Relaxed surfaces of Ge3N4 (Pnma)

Miller indices refer to the conventional cell with roughly a = 9.9 Å, b = 5.9 Å, c = 4.9 Å. A slab's termination, or an adsorbate's site, needn't be the most stable one. Unless it was free, the lattice is the bulk crystal's, which may come from another functional.

A (301) slab (48 Ge and 64 N atoms), relaxed in r2SCAN:
112
Lattice="5.8985 0 0 0 17.6364 0 0 0 25.0648" pbc="T T F"
N 1.475 16.823 6.887
N 1.475 13.453 7.172
N 0.134 7.943 7.548
N 2.815 7.943 7.548
Ge 1.475 6.801 7.626
Ge 1.475 15.247 7.732
N 0.096 10.872 7.816
N 2.853 10.872 7.816
N 1.475 5.011 7.912
Ge 1.475 9.61 7.979
N 4.424 2.93 8.102
Ge 1.475 0.426 8.183
N 4.424 5.513 8.275
Ge 4.424 7.412 8.322
Ge 0.136 12.773 8.399
Ge 2.813 12.773 8.399
N 1.475 2.323 8.483
Ge 3.077 4.202 8.508
Ge 5.771 4.202 8.508
Ge 4.424 10.471 8.609
N 0.01 14.8 8.955
N 2.939 14.8 8.955
Ge 4.424 1.378 9.087
N 3.084 0.081 9.179
N 5.764 0.081 9.179
Ge 4.424 15.97 9.161
N 4.424 12.231 9.43
N 4.424 8.912 9.675
N 1.475 12.642 9.759
N 1.475 9.391 9.89
Ge 1.475 2.686 10.282
N 0.12 3.971 10.437
N 2.829 3.971 10.437
N 0.093 6.793 10.604
N 2.857 6.793 10.604
Ge 1.475 11.106 10.705
Ge 1.475 14.37 10.684
N 4.424 1.533 11.023
Ge 1.475 5.591 10.982
Ge 0.004 8.74 11.03
Ge 2.945 8.74 11.03
N 4.424 16.402 11.024
Ge 2.967 0.066 11.201
Ge 5.881 0.066 11.201
N 1.475 16.25 11.241
N 1.475 1.294 11.454
Ge 4.424 6.433 11.475
Ge 4.424 3.374 11.596
Ge 4.424 11.979 11.586
N 2.968 10.732 11.703
N 5.879 10.732 11.703
N 2.981 13.735 11.837
N 5.867 13.735 11.837
Ge 4.424 14.874 11.962
N 4.424 8.198 12.225
N 1.475 8.638 12.442
N 4.424 5 12.622
N 1.475 5.439 12.84
Ge 1.475 16.4 13.103
N 0.032 17.539 13.228
N 2.918 17.539 13.228
N 0.019 2.905 13.362
N 2.93 2.905 13.362
Ge 1.475 1.658 13.479
Ge 1.475 10.264 13.469
Ge 1.475 7.204 13.59
N 4.424 12.344 13.611
N 4.424 15.023 13.824
Ge 0.017 13.572 13.864
Ge 2.932 13.572 13.864
Ge 2.954 4.898 14.035
Ge 5.894 4.898 14.035
N 1.475 12.104 14.042
N 1.475 14.872 14.041
Ge 4.424 8.047 14.083
Ge 4.424 2.531 14.359
Ge 4.424 16.904 14.381
N 3.042 6.845 14.461
N 5.806 6.845 14.461
N 3.07 9.666 14.627
N 5.778 9.666 14.627
Ge 4.424 10.952 14.783
N 4.424 4.246 15.175
N 4.424 0.996 15.306
N 1.475 4.725 15.39
N 1.475 1.406 15.634
N 0.135 13.556 15.886
N 2.815 13.556 15.886
Ge 1.475 15.304 15.904
Ge 1.475 12.26 15.978
N 2.96 16.474 16.11
N 5.888 16.474 16.11
Ge 1.475 3.166 16.456
Ge 0.128 9.435 16.556
Ge 2.822 9.435 16.556
N 4.424 11.314 16.582
Ge 3.085 0.864 16.666
Ge 5.763 0.864 16.666
Ge 1.475 6.226 16.743
N 1.475 8.125 16.79
Ge 4.424 13.211 16.882
N 1.475 10.707 16.963
Ge 4.424 4.027 17.085
N 3.046 2.765 17.248
N 5.802 2.765 17.248
N 4.424 8.626 17.153
Ge 4.424 16.027 17.333
Ge 4.424 6.836 17.438
N 3.084 5.694 17.517
N 5.764 5.694 17.517
N 4.424 0.185 17.893
N 4.424 14.451 18.178

A (100) slab (24 Ge and 32 N atoms), relaxed in r2SCAN:
56
Lattice="4.8486 0 0 0 5.8985 0 0 0 33.2664" pbc="T T F"
Ge 2.633 1.475 7.399
N 3.559 2.953 7.467
N 3.559 5.895 7.467
Ge 2.674 4.424 8.074
N 0.912 4.424 8.289
N 1.172 1.475 8.5
Ge 0.03 3.007 9.148
Ge 0.03 5.84 9.148
N 3.602 4.424 9.788
N 3.969 1.475 10.074
Ge 2.166 1.475 10.201
N 1.229 0.029 10.811
N 1.229 2.92 10.811
Ge 2.359 4.424 11.337
Ge 4.772 1.475 11.939
N 3.661 2.976 12.513
N 3.661 5.872 12.513
N 1.547 4.424 13.2
Ge 4.591 4.424 13.185
N 1.17 1.475 13.451
Ge 2.419 2.951 14.139
Ge 2.419 5.897 14.139
N 3.673 4.424 14.833
Ge 0.255 1.475 15.098
N 3.299 1.475 15.075
N 1.184 0.024 15.763
N 1.184 2.926 15.763
Ge 0.072 4.424 16.346
Ge 2.496 1.475 16.921
N 3.608 2.973 17.503
N 3.608 5.875 17.503
N 0.875 4.424 18.191
Ge 2.679 4.424 18.168
N 1.249 1.475 18.433
Ge 4.843 0.002 19.128
Ge 4.843 2.947 19.128
N 3.594 4.424 19.815
Ge 2.167 1.475 20.081
N 3.971 1.475 20.067
N 1.236 0.026 20.753
N 1.236 2.923 20.753
Ge 2.348 4.424 21.328
Ge 4.784 1.475 21.929
N 3.654 2.978 22.455
N 3.654 5.87 22.455
Ge 4.591 4.424 23.065
N 1.544 4.424 23.192
N 1.177 1.475 23.478
Ge 2.455 0.058 24.118
Ge 2.455 2.891 24.118
N 3.596 4.424 24.767
N 3.337 1.475 24.977
Ge 0.25 1.475 25.192
N 1.135 0.004 25.799
N 1.135 2.945 25.799
Ge 0.208 4.424 25.867
